Relaxed structures: Fm-3m PbSe(100) on Fm-3m NiO(100)

2 cells of PbSe(100) on 2 of NiO(100), with [010] along [01-1]; the film is strained by −4.4% and −4.6% in the plane and +1.1% along its normal. The learned potential PET-MAD placed the film on the substrate, for up to three pairs of terminations. DFT then relaxed up to 6 Å on each side of the interface, with the rest of the substrate held and the rest of the film rigid, and the same atoms of each slab alone.

The strained slab of Fm-3m PbSe(100) alone (16 Pb and 16 Se atoms), relaxed in r2SCAN+rVV10:
32
Lattice="0 5.8625 0 -5.8727 0 0 0 0 35.84" pbc="T T F"
Se -2.953 0.014 7.106
Pb -0.015 0.013 7.144
Pb -2.952 2.946 7.144
Se -0.016 2.943 7.106
Pb -2.953 0.017 10.078
Se -0.017 0.018 10.101
Se -2.954 2.949 10.101
Pb -0.017 2.949 10.078
Se -2.954 0.017 13.26
Pb -0.017 0.017 13.26
Pb -2.954 2.948 13.26
Se -0.017 2.948 13.26
Pb -2.954 0.017 16.367
Se -0.017 0.017 16.367
Se -2.954 2.948 16.367
Pb -0.017 2.948 16.367
Se -2.954 0.017 19.473
Pb -0.017 0.017 19.473
Pb -2.954 2.948 19.473
Se -0.017 2.948 19.473
Pb -2.954 0.017 22.58
Se -0.017 0.017 22.58
Se -2.954 2.948 22.58
Pb -0.017 2.948 22.58
Se -2.946 0.011 25.798
Pb -0.012 0.013 25.78
Pb -2.948 2.944 25.78
Se -0.01 2.943 25.798
Pb -2.957 0.016 28.746
Se -0.015 0.016 28.716
Se -2.952 2.948 28.716
Pb -0.02 2.947 28.746
